Orthorhombic SrPbSiGeO6 from first principles

SrPbSiGeO6 was built from SrPbGe2O6 (P4/mmm; itself a randomly generated crystal) by replacing 50% of the Ge by Si in an ordered pattern.

Structure relaxed by PBEsol in the program GPAW. Also run on that structure: revTPSS (VASP) and PBE+D3 (Quantum ESPRESSO). Relaxed separately: the machine-learned potential MACE-MPA-0.

Computing times, on virtual CPUs of a shared server
Method | k-points | One run
PBEsol (GPAW) | 6×6×8 | 3 min on 4 CPUs
PBE+D3 (Quantum ESPRESSO) | 6×6×8 | not given
revTPSS (VASP) | 6×6×8 | not given
MACE-MPA-0 | n/a | under 1 s on 1 CPU
One run is the wall time to compute the 10-atom cell from scratch, at fixed geometry with those k-points, plus any analysis of its bands, orbitals and charges, which differs between methods.

Spin-orbit coupling is left out of the properties listed below, though the crystal holds Pb.

The crystal is orthorhombic (Pmmm). Its primitive cell in extended XYZ format, in Å:
10
Lattice="5.2979 0 0 0 5.3086 0 0 0 3.7751" pbc="T T T"
O 2.649 0 1.888
O 3.953 1.27 0
O 1.345 1.27 0
O 0 2.654 1.888
O 1.345 4.039 0
O 3.953 4.039 0
Si 2.649 0 0
Ge 0 2.654 0
Sr 0 0 1.888
Pb 2.649 2.654 1.888

Si has 6 O at 1.82 to 1.89 Å; Ge has 6 O at 1.89 to 1.93 Å.

Property | Method and value
Band gap (eV) | PBEsol gives 0.40, revTPSS gives 0.59, PBE+D3 gives 0.52
Formation energy (eV/atom) | PBEsol gives −2.115, MACE-MPA-0 gives −2.137
Volume per atom (Å³) | PBEsol gives 10.62, MACE-MPA-0 gives 11.07
Bulk modulus (GPa) | MACE-MPA-0 gives 161
Harmonic-mean electron mass (m_e) | PBEsol gives 0.219
Harmonic-mean hole mass (m_e) | PBEsol gives 0.61

In PBEsol the gap is indirect; the valence edge is mainly O p and Pb s; the conduction edge is mainly Ge s, Si s and O s.

At 0 K, MACE-MPA-0 finds it unstable, with imaginary vibration at the zone centre (down to 208i cm⁻¹).